Cu3BiO4 (I-42m)

Cu3BiO4 was derived from Cu3BiS4 (I-42m; itself a constructed crystal) by replacing S by O.

Method
r2SCAN: meta-GGA DFT (VASP), gave the structure
HSE06: hybrid DFT (VASP), at the r2SCAN geometry
PBEsol: plane-wave DFT (VASP), relaxed for itself

Computing times, on virtual CPUs of a shared Intel Xeon server
Method | k-points | One run
r2SCAN (VASP) | 11×11×11 | not given
r2SCAN (GPAW) | 11×11×11 | 19 min on 8 CPUs
PBEsol (VASP) | 11×11×11 | not given
OFR2 (VASP) | 11×11×11 | not given
HSE06 (VASP) | 6×6×6 | not given
One run is the wall time to compute the 8-atom cell from scratch, at fixed geometry with those k-points, plus any analysis of its bands, orbitals and charges, which differs between methods.

The cell's proportions changed by 70% as it relaxed. A machine-learned potential finds that this structure, once disturbed, distorts and gains at least 18 meV per atom. r2SCAN tends to overstate a metal's moments. The density of states is a broadened average over interpolated bands, and can be 20% or more from the value at the Fermi level itself. The spins were started parallel, and another order may lie lower.

Structure
The crystal is tetragonal (I-42m). Its primitive cell in fractional coordinates:
a, b, c = 4.984, 4.984, 4.984 Å; α, β, γ = 113.86°, 113.86°, 101.01°
O 0.0895 0.4982 0
O 0.5018 0.5018 0.5913
O 0.4982 0.0895 0
O 0.9105 0.9105 0.4087
Cu 0.5 0.5 0
Cu 0.25 0.75 0.5
Cu 0.75 0.25 0.5
Bi 0 0 0

Properties
Formation energy (eV/atom): r2SCAN gives −0.715, PBEsol gives −0.661
Spin moment per atom (μB): r2SCAN gives 0.12, HSE06 gives 0.25, PBEsol gives 0.05
Volume per atom (Å³): r2SCAN gives 11.72, PBEsol gives 11.54
Density of states at E_F (states/eV per atom): r2SCAN gives 0.51, PBEsol gives 0.66

It has no band gap in r2SCAN, and the states at the Fermi level are mainly Cu d and O p.

Stability
At 0 K, the machine-learned potential MACE-MPA-0 finds it unstable, with imaginary vibration at the zone centre (down to 83i cm⁻¹).